Relaxed crystal structures

La2Ni2In (Cmmm), relaxed in r2SCAN:
{"group": "Cmmm", "cell": {"a": 4.008, "b": 14.773, "c": 3.905}, "sites": [["La", "4i", 0, 0.1378, 0], ["Ni", "4j", 0, 0.3, 0.5], ["In", "2c", 0.5, 0, 0.5]]}

CsNi2As2 (I4/mmm), relaxed in r2SCAN:
{"group": "I4/mmm", "cell": {"a": 4.034, "c": 14.086}, "sites": [["Cs", "2a", 0, 0, 0], ["Ni", "4d", 0, 0.5, 0.25], ["As", "4e", 0, 0, 0.3301]]}

RbNi2As2 (I4/mmm), relaxed in r2SCAN:
{"group": "I4/mmm", "cell": {"a": 4.015, "c": 13.296}, "sites": [["Rb", "2a", 0, 0, 0], ["Ni", "4d", 0, 0.5, 0.25], ["As", "4e", 0, 0, 0.3362]]}

CsNi2Sb2 (I4/mmm), relaxed in r2SCAN:
{"group": "I4/mmm", "cell": {"a": 4.323, "c": 14.692}, "sites": [["Cs", "2a", 0, 0, 0], ["Ni", "4d", 0, 0.5, 0.25], ["Sb", "4e", 0, 0, 0.3333]]}

KNi2As2 (I4/mmm), relaxed in r2SCAN:
{"group": "I4/mmm", "cell": {"a": 3.997, "c": 12.58}, "sites": [["K", "2a", 0, 0, 0], ["Ni", "4d", 0, 0.5, 0.25], ["As", "4e", 0, 0, 0.3423]]}

KNi2As2 (C2/m), relaxed in r2SCAN:
{"group": "C2/m", "cell": {"a": 5.313, "b": 6.318, "c": 6.504, "beta": 110.02}, "sites": [["K", "2a", 0, 0, 0], ["Ni", "4h", 0, 0.2048, 0.5], ["As", "4i", 0.3724, 0, 0.6586]]}

NaNi2As2 (C2/m), relaxed in r2SCAN:
{"group": "C2/m", "cell": {"a": 5.384, "b": 6.132, "c": 5.507, "beta": 116.21}, "sites": [["Na", "2a", 0, 0, 0], ["Ni", "4h", 0, 0.2117, 0.5], ["As", "4i", 0.3897, 0, 0.7209]]}
